Relaxed surfaces of Ni5SiO7 (R3m)

Miller indices refer to the conventional cell with roughly a = 5.8 Å, c = 49.6 Å. A slab's termination, or an adsorbate's site, needn't be the most stable one. Unless it was free, the lattice is the bulk crystal's, which may come from another functional.

A (01-18) slab (60 Ni, 84 O and 12 Si atoms, net moment 12 μB), relaxed in r2SCAN+U with the first 61 atoms held:
156
Lattice="5.834 0 0 0 21.3376 0 0 0 25.8167" pbc="T T F"
Ni 1.422 9.479 10.908
Ni 4.412 9.479 10.908
O 0 13.615 10.991
O 2.917 13.761 10.984
O 1.296 20.101 10.964
O 4.538 20.101 10.964
Ni 2.917 3.105 11.119
O 1.268 7.414 11.23
O 4.566 7.414 11.23
Ni 1.482 17.972 11.298
Ni 4.352 17.972 11.298
O 0 0.831 11.73
O 2.917 1.104 11.663
Ni 2.917 11.769 11.66
Ni 1.452 5.496 11.986
Ni 4.382 5.496 11.986
O 1.38 16.097 11.985
O 4.454 16.097 11.985
Si 0 20.439 12.204
Ni 2.917 20.452 12.249
O 2.917 9.736 12.312
O 0 9.899 12.309
Ni 1.415 14.063 12.409
Ni 4.419 14.063 12.409
O 1.644 3.539 12.698
O 4.19 3.539 12.698
O 0 18.683 12.705
Ni 0 7.923 12.818
O 2.917 18.465 12.768
Ni 1.457 1.509 13.079
Ni 4.377 1.509 13.079
O 1.374 12.074 13.056
O 4.46 12.074 13.056
Ni 2.917 16.402 13.225
Ni 0 16.482 13.325
O 2.917 5.611 13.444
O 0 5.909 13.404
Si 0 11.192 13.361
O 1.264 20.786 13.428
O 4.57 20.786 13.428
O 2.917 14.428 13.825
O 0 14.588 13.838
Ni 0 3.908 13.936
Si 2.917 3.887 13.929
Si 2.917 9.148 13.869
O 1.55 8.24 14.148
O 4.284 8.24 14.148
Ni 1.482 18.882 14.177
Ni 4.352 18.882 14.177
O 2.917 2.147 14.408
Ni 2.917 12.42 14.426
O 0 1.895 14.478
Ni 1.495 6.289 14.826
Ni 4.339 6.289 14.826
O 2.917 10.425 14.909
O 0 10.571 14.902
O 1.621 16.911 14.881
O 4.213 16.911 14.881
Ni 0 21.253 15.037
O 1.649 4.224 15.147
O 4.185 4.224 15.147
O 3.853 1.766 7.142
O 2.92 10.402 7.338
O 0.005 16.547 7.318
Ni 5.831 6.118 7.411
O 0.003 10.39 7.53
Ni 4.195 21.165 7.533
Ni 1.539 20.965 7.608
O 0.015 4.284 7.806
O 2.972 4.216 7.855
Ni 1.557 11.714 7.993
Ni 4.28 11.712 7.994
Ni 5.826 14.786 7.953
O 4.385 19.313 8.017
Ni 5.723 2.36 8.129
O 1.44 19.177 8.054
Ni 1.466 9.27 8.204
Ni 4.375 9.267 8.207
Si 3.104 2.664 8.269
O 2.919 13.131 8.295
Ni 4.425 17.248 8.449
O -0.001 12.876 8.486
Ni 1.423 17.193 8.482
O 0.01 0.398 8.623
O 1.264 6.722 8.744
O 4.58 6.741 8.745
O 2.872 0.135 8.974
Ni 1.477 4.69 9.112
O 4.268 15.241 9.149
O 1.677 2.484 9.161
Ni 4.413 4.745 9.171
O 1.557 15.227 9.155
Ni 2.927 19.511 9.34
Ni 5.819 19.553 9.327
Si 2.918 14.326 9.418
O 4.229 2.627 9.554
O 0.006 8.773 9.569
O 2.918 8.99 9.553
O 2.927 17.676 9.861
Si 0.008 7.089 10.008
Ni 2.916 7.081 9.967
O 5.829 17.608 9.953
Si 0 12.31 10.064
Ni 1.432 0.706 10.21
Ni 4.383 0.69 10.249
O 1.367 11.418 10.194
O 4.468 11.417 10.193
O 0.011 5.345 10.503
Ni 5.827 15.618 10.53
O 2.909 5.053 10.576
Ni 1.442 14.762 15.238
Ni 4.394 14.779 15.224
Ni -0.001 8.648 15.497
O 0.004 19.289 15.591
O 2.923 18.972 15.681
Ni 1.519 2.356 15.884
Ni 4.317 2.359 15.884
O 4.275 12.941 15.906
O 5.833 6.684 16.136
O 1.536 12.965 16.076
Ni 5.833 17.302 16.145
Si 2.94 17.291 16.157
O 2.915 6.705 16.274
Ni 1.48 10.973 16.401
Ni 4.34 10.96 16.387
O 1.275 0.498 16.594
O 4.566 0.507 16.596
O 2.91 15.518 16.584
O 0.038 15.259 16.716
Si 2.912 8.205 16.794
O 1.516 8.915 16.944
O 4.308 8.915 16.943
Ni 2.91 4.662 17.011
O 2.918 2.665 17.229
Ni 1.515 19.593 17.199
Ni 4.327 19.559 17.234
Ni 5.747 13.125 17.302
O 1.63 17.548 17.344
O 4.226 17.511 17.342
Ni 3.013 13.107 17.468
Si 0.002 0.484 17.692
O 5.825 11.132 17.69
O 2.906 11.237 17.668
Ni 2.921 0.758 17.797
Si 5.831 6.184 17.754
Ni 1.471 15.73 17.883
O 1.223 5.091 18.011
O 4.598 5.097 18.01
Ni 4.364 15.621 18
Ni 5.826 9.284 18.278
O 2.917 20.31 18.301
O 0.005 20.361 18.334
O 0.01 1.858 18.513
Ni 5.817 3.686 18.501
O 4.403 13.889 18.593
O 5.83 7.439 18.735

A (10-11) slab (60 Ni, 84 O and 12 Si atoms, net moment 12.8 μB), relaxed in r2SCAN+U with the first 66 atoms held:
156
Lattice="5.834 0 0 -2.917 16.6315 0 0 0 28.8586" pbc="T T F"
O -1.264 8.144 11.333
O 1.264 8.144 11.333
Ni 0 0.002 11.428
Ni 1.482 4.647 11.816
Ni 4.352 4.647 11.816
O 2.917 13.209 11.777
O 0 13.026 12.016
Ni 0 9.61 12.142
O 1.543 1.205 12.201
O 4.291 1.205 12.201
O 0 6.144 12.308
O 2.917 6.035 12.507
Ni -1.422 14.482 12.515
Ni 1.422 14.482 12.515
Ni 0 2.418 12.926
Si 2.917 0.797 13.04
O -1.273 11.033 12.952
O 1.273 11.033 12.952
Ni 1.482 7.325 13.209
Ni 4.352 7.325 13.209
O 0 15.77 13.209
O 2.917 15.656 13.327
O 1.38 3.806 13.626
O 4.454 3.806 13.626
Si 0 12.149 13.578
Ni 2.917 12.169 13.568
O 0 8.579 13.941
O 2.917 8.434 14.182
O -1.268 13.249 14.202
O 1.268 13.249 14.202
Ni 2.917 4.899 14.288
Ni 0 5.025 14.303
O 2.917 1.446 14.569
O 0 1.348 14.677
Ni -1.46 9.866 14.657
Ni 1.46 9.866 14.657
Si 2.917 16.341 14.844
Ni 0 14.732 14.965
O 1.621 6.429 15.1
O 4.213 6.429 15.1
O 0 11.257 15.147
Ni 1.415 2.666 15.364
Ni 4.419 2.666 15.364
O 2.917 11.128 15.374
Si 2.917 7.545 15.739
O -1.55 15.896 15.683
O 1.55 15.896 15.683
Ni 0 7.585 15.762
O 0 4.048 16.004
O 2.917 3.925 16.108
Ni -1.452 12.426 16.092
Ni 1.452 12.426 16.092
O 1.653 8.655 16.36
O 4.181 8.655 16.36
Ni 2.917 0.514 16.455
Ni 1.435 5.159 16.842
Ni 4.399 5.159 16.842
O 0 13.72 16.803
O 2.917 13.538 17.043
O 1.374 1.717 17.228
O 4.46 1.717 17.228
Ni 2.917 10.122 17.168
O 2.917 6.656 17.334
O 0 6.546 17.534
Ni -1.495 14.994 17.541
Ni 1.495 14.994 17.541
O 2.917 12.82 7.096
O 1.368 0.769 7.292
O 4.466 0.769 7.292
Ni 2.917 9.28 7.265
O 0 5.543 7.466
O 2.917 5.575 7.603
Ni 0 3.676 7.709
Ni -1.517 14.073 7.705
Ni 1.517 14.073 7.705
Ni 2.917 1.778 7.889
O -1.647 10.568 7.887
O 1.647 10.568 7.887
Si 0 0.404 8.071
Ni 1.42 6.553 8.209
Ni 4.414 6.553 8.209
O 2.917 15.326 8.235
O 0 15.02 8.422
O 1.608 3.061 8.536
O 4.226 3.061 8.536
Ni 0 11.55 8.541
Si 2.917 11.708 8.456
O 2.917 8.067 8.737
Ni 2.917 4.419 9.134
O 0 7.892 9.114
O -1.601 12.716 9.192
O 1.601 12.716 9.192
Ni -1.463 9.317 9.622
Ni 1.463 9.317 9.622
O 2.917 0.813 9.693
O 0 0.944 9.655
Si 0 15.823 9.86
Ni 2.917 14.242 9.995
O 1.34 5.957 10.131
O 4.494 5.957 10.131
O 2.917 10.754 10.088
O 0 10.603 10.329
Ni 1.473 2.195 10.354
Ni 4.361 2.195 10.354
Si 0 6.974 10.675
Ni 2.917 7.06 10.729
O -1.375 15.372 10.696
O 1.375 15.372 10.696
O 2.917 3.563 10.899
Ni -1.471 11.892 11.059
Ni 1.471 11.892 11.059
O 0 3.381 11.194
Ni 2.917 2.951 17.923
Si 0 1.275 18.005
O -1.645 11.527 17.999
O 1.645 11.527 17.999
Ni 1.453 7.842 18.223
Ni 4.381 7.842 18.223
O 2.917 16.278 18.275
O 0 16.201 18.352
Si 2.917 12.634 18.578
Ni 0 12.666 18.595
O 1.563 4.348 18.674
O 4.271 4.348 18.674
O 2.917 9.068 18.982
O 0 8.951 19.132
O -1.65 13.744 19.219
O 1.65 13.744 19.219
Ni 0 5.453 19.294
Ni 2.917 5.577 19.412
O 0 2.018 19.525
O 2.917 1.919 19.777
Ni -1.436 10.38 19.773
Ni 1.436 10.38 19.773
Si 2.917 0.242 19.869
Ni 2.917 15.104 20.103
O 1.27 6.874 20.21
O 4.564 6.874 20.21
O 2.917 11.721 20.18
Ni 1.484 3.229 20.303
Ni 4.35 3.229 20.303
O 0 11.791 20.444
Si 0 8.233 20.701
O -1.335 16.443 20.709
O 1.335 16.443 20.709
Ni 2.917 8.114 20.847
Ni 0 0.778 21.003
O 0 4.313 21.093
Ni -1.524 12.901 21.078
Ni 1.524 12.901 21.078
O 2.917 4.529 21.168
O -1.29 9.06 21.356
O 1.29 9.06 21.356
O 2.917 13.974 21.739
Ni 1.251 5.635 21.836
Ni 4.583 5.635 21.836

A (01-12) slab (60 Ni, 84 O and 12 Si atoms, net moment 14.4 μB), relaxed in r2SCAN+U with the first 79 atoms held:
156
Lattice="5.834 0 0 0 16.8853 0 0 0 29.9665" pbc="T T F"
O 1.367 14.917 11.344
O 4.467 14.917 11.344
Ni 1.482 6.463 11.382
Ni 4.352 6.463 11.382
Ni 2.917 3.826 11.69
Ni 0 3.942 11.742
O 2.917 12.506 11.767
O 0 12.261 11.941
Ni 1.415 1.374 12.053
Ni 4.419 1.374 12.053
O 1.273 10.08 12.241
O 4.561 10.08 12.241
O 0 7.443 12.454
Ni 2.917 15.88 12.453
O 2.917 7.232 12.641
O 1.621 5.044 12.921
O 4.213 5.044 12.921
Ni 1.422 13.502 12.85
Ni 4.412 13.502 12.85
O 2.917 2.355 13.137
O 0 2.503 13.075
Si 0 10.959 13.17
Ni 2.917 10.98 13.167
Ni 1.46 8.458 13.521
Ni 4.374 8.458 13.521
O 1.374 16.798 13.549
O 4.46 16.798 13.549
Si 2.917 5.919 13.863
Ni 0 5.951 13.897
O 0 14.525 13.896
O 2.917 14.381 13.975
O 1.268 11.823 14.093
O 4.566 11.823 14.093
Ni 1.435 3.314 14.206
Ni 4.399 3.314 14.206
Si 0 16.158 14.229
O 0 9.64 14.402
Ni 2.917 0.855 14.602
O 2.917 9.449 14.581
O 1.653 6.795 14.786
O 4.181 6.795 14.786
O 2.917 4.596 15.121
O 0 4.432 15.279
Ni 0 13.011 15.264
Si 2.917 14.583 15.627
O 1.537 1.972 15.684
O 4.297 1.972 15.684
Ni 1.452 10.474 15.653
Ni 4.382 10.474 15.653
O 0 16.323 15.882
Ni 2.917 7.955 15.995
O 2.917 16.197 15.955
Ni 1.435 5.455 16.333
Ni 4.399 5.455 16.333
O 1.55 13.909 16.295
O 4.284 13.909 16.295
Ni 0 2.818 16.641
Ni 2.917 2.934 16.693
O 0 11.498 16.717
O 2.917 11.253 16.892
Ni 1.502 0.366 17.004
Ni 4.332 0.366 17.004
O 1.644 9.072 17.192
O 4.19 9.072 17.192
O 2.917 6.435 17.405
Ni 0 14.872 17.404
O 0 6.224 17.592
Ni 1.495 12.495 17.801
Ni 4.339 12.495 17.801
O 1.296 4.036 17.872
O 4.538 4.036 17.872
O 2.917 1.495 18.026
O 0 1.347 18.088
Ni 0 9.973 18.118
Si 2.917 9.951 18.121
Ni 1.457 7.45 18.472
Ni 4.377 7.45 18.472
O 1.543 15.79 18.5
O 4.291 15.79 18.5
O 2.917 13.455 7.152
O 1.585 11.142 7.345
O 4.248 11.142 7.345
O 0 8.462 7.658
Ni 0 0.118 8.034
O 1.304 6.116 8.109
O 4.53 6.116 8.109
Si 2.917 11.912 8.055
Ni 1.527 14.384 8.074
Ni 4.307 14.384 8.074
Ni 0 11.895 8.188
O 0 3.434 8.439
Ni 1.42 9.538 8.49
Ni 4.414 9.538 8.49
O 1.578 0.889 8.615
O 4.256 0.889 8.615
Si 0 7.103 8.603
Ni 2.917 6.925 8.936
O 2.917 15.525 8.934
O 0 15.312 9.025
Ni 1.357 4.502 9.232
Ni 4.477 4.502 9.232
O 1.618 12.826 9.209
O 4.216 12.826 9.209
Si 2.917 0.269 9.316
O 2.917 10.631 9.432
Ni 0 2 9.663
O 0 10.477 9.668
O 1.274 7.835 9.804
O 4.56 7.835 9.804
O 2.917 5.387 10.307
Ni 2.917 13.948 10.348
O 0 5.444 10.462
O 1.406 2.952 10.716
O 4.428 2.952 10.716
Ni 1.475 11.446 10.69
Ni 4.359 11.446 10.69
Si 0 15.579 10.727
O 0 0.316 10.953
O 2.917 0.42 10.96
Ni 0 8.941 11.011
Si 0 4.906 18.791
O 0 13.385 18.807
O 2.917 13.514 18.846
Ni 2.917 4.944 18.869
O 1.622 10.766 19.019
O 4.212 10.766 19.019
Ni 1.451 2.295 19.16
Ni 4.383 2.295 19.16
Si 2.917 15.121 19.16
O 2.917 8.574 19.347
Ni 0 16.694 19.504
O 1.275 5.778 19.728
O 4.559 5.778 19.728
O 0 8.417 19.884
O 0 3.56 19.979
O 2.917 3.464 20.417
Ni 2.917 12.124 20.517
Si 0 13.471 20.505
Ni 1.548 9.569 20.599
Ni 4.286 9.569 20.599
O 1.366 0.997 20.741
O 4.468 0.997 20.741
O 0 15.168 20.768
O 2.917 15.457 20.767
Ni 0 6.744 20.968
O 1.328 12.932 21.166
O 4.506 12.932 21.166
Ni 1.352 4.284 21.342
Ni 4.482 4.284 21.342
Ni 2.917 1.799 21.501
O 2.917 10.334 21.557
Ni 1.4 16.037 21.789
Ni 4.434 16.037 21.789
Ni 0 1.581 22.042
O 0 5.294 22.207
O 0 16.791 22.905

A (01-15) slab (60 Ni, 84 O and 12 Si atoms, net moment 14 μB), relaxed in r2SCAN+U with the first 85 atoms held:
156
Lattice="5.834 0 0 2.917 18.5655 0 0 0 29.8443" pbc="T T F"
Ni 4.399 14.594 11.386
Ni 7.269 14.594 11.386
O 5.834 5.26 11.493
O 2.917 5.419 11.456
O 1.543 7.702 11.727
O 4.291 7.702 11.727
Ni 2.917 17.093 11.726
O 5.834 10.166 11.982
O 2.917 10.325 11.961
Ni 1.465 1.047 12.069
Ni 4.369 1.047 12.069
Si 2.917 6.904 12.212
Ni 2.917 3.595 12.37
O 4.538 12.816 12.49
O 7.13 12.816 12.49
O 2.917 15.252 12.68
O 5.834 14.999 12.804
Ni 5.834 8.33 12.993
Si 5.834 5.014 13.139
O 4.19 17.85 13.178
O 7.478 17.85 13.178
Ni 4.352 10.805 13.267
Ni 7.316 10.805 13.267
O 2.917 1.75 13.368
O 5.834 1.467 13.47
O 1.367 4.186 13.603
O 4.467 4.186 13.603
Si 5.834 13.408 13.632
Ni 2.917 13.43 13.673
O 2.917 6.623 13.849
O 5.834 6.482 13.886
Ni 4.377 15.946 13.979
Ni 7.291 15.946 13.979
O 4.454 9.118 14.334
O 7.214 9.118 14.334
Si 2.917 18.45 14.308
Ni 5.834 18.471 14.31
O 5.834 11.797 14.491
O 2.917 11.597 14.6
Ni 1.422 2.421 14.677
Ni 4.412 2.421 14.677
O 4.57 14.006 14.755
O 7.098 14.006 14.755
Ni 2.917 4.818 14.929
O 2.917 16.85 15.143
Ni 1.415 7.218 15.177
Ni 4.419 7.218 15.177
O 5.834 16.618 15.265
O 1.268 0.471 15.428
O 4.566 0.471 15.428
Ni 2.917 9.678 15.482
Ni 5.834 9.776 15.563
Ni 4.352 12.302 15.888
Ni 7.316 12.302 15.888
O 2.917 2.968 15.996
O 5.834 3.128 15.959
O 1.374 5.411 16.23
O 4.46 5.411 16.23
Ni 5.834 14.801 16.229
O 2.917 7.874 16.484
O 5.834 8.034 16.464
Ni 4.369 17.32 16.572
Ni 7.299 17.32 16.572
Si 5.834 4.613 16.714
Ni 5.834 1.304 16.873
O 4.213 10.524 16.993
O 7.455 10.524 16.993
O 5.834 12.96 17.183
O 2.917 12.707 17.306
Ni 2.917 6.038 17.496
Si 2.917 2.722 17.642
O 4.561 15.558 17.68
O 7.107 15.558 17.68
Ni 1.435 8.513 17.77
Ni 4.399 8.513 17.77
O 2.917 18.024 17.87
O 5.834 17.741 17.973
O 1.55 1.894 18.106
O 4.284 1.894 18.106
Si 2.917 11.116 18.134
Ni 5.834 11.138 18.175
O 2.917 4.19 18.389
O 5.834 4.331 18.351
Ni 4.374 13.654 18.482
Ni 7.294 13.654 18.482
O 2.917 7.293 7.149
O 2.917 12.395 7.697
O 4.213 15.152 8.147
O 7.455 15.152 8.147
O 2.917 17.542 8.37
Ni 2.917 10.723 8.498
Ni 4.261 13.28 8.735
Ni 7.407 13.28 8.735
O 1.571 1.589 8.778
O 4.263 1.589 8.778
Si 2.917 7.253 8.79
Si 2.917 15.974 8.886
O 2.917 3.845 9.073
Ni 5.834 15.694 9.156
O 1.53 6.543 9.277
O 4.304 6.543 9.277
O 2.917 8.85 9.355
Ni 4.344 18.337 9.468
Ni 7.324 18.337 9.468
Si 2.917 2.227 9.656
Ni 5.834 2.154 9.808
O 4.359 11.26 9.791
O 7.309 11.26 9.791
O 5.834 13.828 10.034
Ni 1.556 4.698 10.15
Ni 4.278 4.698 10.15
O 2.917 13.805 10.228
O 4.19 16.335 10.251
O 7.478 16.335 10.251
Ni 5.834 6.986 10.467
O 2.917 0.58 10.645
Ni 1.555 9.505 10.742
Ni 4.279 9.505 10.742
O 5.834 0.362 10.833
O 1.608 2.793 10.937
O 4.226 2.793 10.937
Ni 5.834 11.99 10.924
Ni 2.917 12.022 10.993
Ni 2.917 16.179 18.766
Si 5.834 16.219 18.814
O 1.57 6.84 18.891
O 4.264 6.84 18.891
O 2.917 9.52 18.896
Ni 1.45 0.141 19.128
Ni 4.384 0.141 19.128
O 4.195 11.744 19.24
O 7.473 11.744 19.24
O 5.834 9.257 19.341
Ni 5.834 2.33 19.54
O 5.834 14.582 19.69
Ni 1.557 4.658 19.761
Ni 4.277 4.658 19.761
Ni 5.834 7.299 19.798
O 4.484 16.762 19.837
O 7.183 16.762 19.837
O 2.917 0.628 20.322
Ni 2.917 7.218 20.295
O 2.917 14.273 20.3
Ni 1.586 9.79 20.432
Ni 4.248 9.79 20.432
O 1.563 2.917 20.704
O 4.271 2.917 20.704
Ni 2.917 12.318 20.715
O 2.917 5.481 20.895
Ni 4.492 15.328 21.116
Ni 7.176 15.328 21.116
Si 2.917 2.098 21.162
O 2.917 10.595 21.516
Ni 5.834 18.131 22.056
O 5.834 16.19 22.181
O 2.917 1.351 22.614

A (0001) slab (20 Ni, 28 O and 4 Si atoms, net moment 2.3 μB), relaxed in r2SCAN+U with the first 25 atoms held:
52
Lattice="5.834 0 0 -2.917 5.0524 0 0 0 30.3565" pbc="T T F"
O 1.649 0.952 11.609
O 4.185 0.952 11.609
O 2.917 3.149 11.609
O 0 3.368 11.815
Ni 2.917 0.042 13.007
Ni 1.495 2.505 13.007
Ni 4.339 2.505 13.007
O 0 1.579 14.092
O -1.55 4.263 14.092
O 1.55 4.263 14.092
O 2.917 1.684 14.218
Si 0 0 14.62
Ni 0 3.368 15.257
Si 2.917 1.684 15.884
O 0 0 16.267
O 2.917 0.097 16.376
O 1.543 2.478 16.376
O 4.291 2.478 16.376
Ni 0 1.634 17.509
Ni -1.502 4.235 17.509
Ni 1.502 4.235 17.509
O 0 3.368 18.686
O 1.38 0.797 18.819
O 4.454 0.797 18.819
O 2.917 3.459 18.819
O 2.917 1.684 7.182
Ni 1.501 0.867 8.161
Ni 4.332 0.867 8.161
Ni 2.917 3.319 8.16
O 0 0 9.193
O 2.917 0.197 9.561
O 1.629 2.428 9.561
O 4.205 2.428 9.561
Ni 0 1.689 10.591
Si 2.917 1.684 10.583
Ni -1.454 4.208 10.591
Ni 1.454 4.208 10.591
Ni 0 0.033 19.913
Ni 2.917 0.008 19.888
Ni -1.473 2.567 19.904
Ni 1.473 2.567 19.904
O 2.917 1.681 21.11
O -1.627 4.327 21.056
O 1.627 4.327 21.056
O 0 2.045 21.39
Ni 1.551 0.775 22.333
Ni 4.283 0.775 22.333
Ni 2.917 3.269 22.368
Si 0 3.011 22.893
O 0 4.627 23.116
O 1.425 2.425 23.429
O 4.409 2.425 23.429

A (0001) slab (40 Ni, 56 O and 8 Si atoms, net moment 8.3 μB), relaxed in r2SCAN+U with the first 50 atoms held:
104
Lattice="5.834 0 0 0 10.1048 0 0 0 30.526" pbc="T T F"
Ni 2.917 0.042 11.799
Ni 1.495 2.505 11.799
Ni 4.339 2.505 11.799
Ni 0 5.094 11.799
Ni 1.422 7.558 11.799
Ni 4.412 7.558 11.799
O 0 1.579 12.885
O 1.55 4.263 12.885
O 4.284 4.263 12.885
O 2.917 6.631 12.885
O 1.367 9.315 12.885
O 4.467 9.315 12.885
O 2.917 1.684 13.01
O 0 6.737 13.01
Si 0 0 13.412
Si 2.917 5.052 13.412
Ni 0 3.368 14.05
Ni 2.917 8.421 14.05
Si 2.917 1.684 14.676
Si 0 6.737 14.676
O 0 0 15.059
O 2.917 5.052 15.059
O 2.917 0.097 15.168
O 1.543 2.478 15.168
O 4.291 2.478 15.168
O 0 5.15 15.168
O 1.374 7.53 15.168
O 4.46 7.53 15.168
Ni 0 1.634 16.301
Ni 1.502 4.235 16.301
Ni 4.332 4.235 16.301
Ni 2.917 6.686 16.301
Ni 1.415 9.288 16.301
Ni 4.419 9.288 16.301
O 0 3.368 17.478
O 2.917 8.421 17.478
O 1.38 0.797 17.611
O 4.454 0.797 17.611
O 2.917 3.459 17.611
O 1.537 5.849 17.611
O 4.297 5.849 17.611
O 0 8.511 17.611
Ni 2.917 0.027 18.631
Ni 1.482 2.512 18.631
Ni 4.352 2.512 18.631
Ni 0 5.08 18.631
Ni 1.435 7.565 18.631
Ni 4.399 7.565 18.631
Ni 0 0 18.756
Ni 2.917 5.052 18.756
Ni 0.13 8.403 7.248
Ni 4.278 0.926 7.259
Ni 4.353 5.702 7.302
O 5.738 10.079 8.004
O 4.595 7.44 8.207
O 2.947 5.084 8.265
O 2.927 0.182 8.357
O 1.571 2.411 8.427
O 4.203 2.418 8.374
O 5.83 5.247 8.362
O 1.309 7.511 8.368
Si 2.838 1.725 9.348
Ni 1.479 4.183 9.275
Ni 0.016 1.699 9.4
Ni 4.357 4.182 9.423
Si 0.05 6.695 9.39
Ni 2.9 6.729 9.374
Ni 1.469 9.294 9.389
Ni 4.346 9.282 9.418
O 1.631 0.916 10.425
O 4.176 0.95 10.409
O 2.914 3.141 10.439
O 1.282 6.004 10.412
O 4.57 6.04 10.4
O 5.817 8.21 10.367
O 5.831 3.376 10.634
O 2.91 8.412 10.601
O 0.008 6.72 19.931
O 2.904 1.698 19.967
O 2.925 6.927 20.044
O 5.817 1.864 20.123
O 1.31 4.111 20.085
O 4.544 4.076 20.088
O 1.616 9.213 20.056
O 4.225 9.187 20.06
Ni 4.33 0.839 21.125
Si 0.048 3.406 21.09
Ni 4.383 5.933 21.13
Ni 0.025 8.388 21.141
Si 2.842 8.375 21.148
Ni 1.484 0.817 21.163
Ni 2.898 3.35 21.181
Ni 1.47 5.924 21.276
O 1.282 2.596 22.139
O 5.827 4.839 22.14
O 1.598 7.697 22.08
O 4.201 7.699 22.119
O 2.932 9.904 22.138
O 4.586 2.658 22.275
O 2.958 5.018 22.268
O 5.738 0.04 22.521
Ni 4.362 4.374 23.227
Ni 0.105 1.724 23.296
Ni 4.281 9.178 23.259
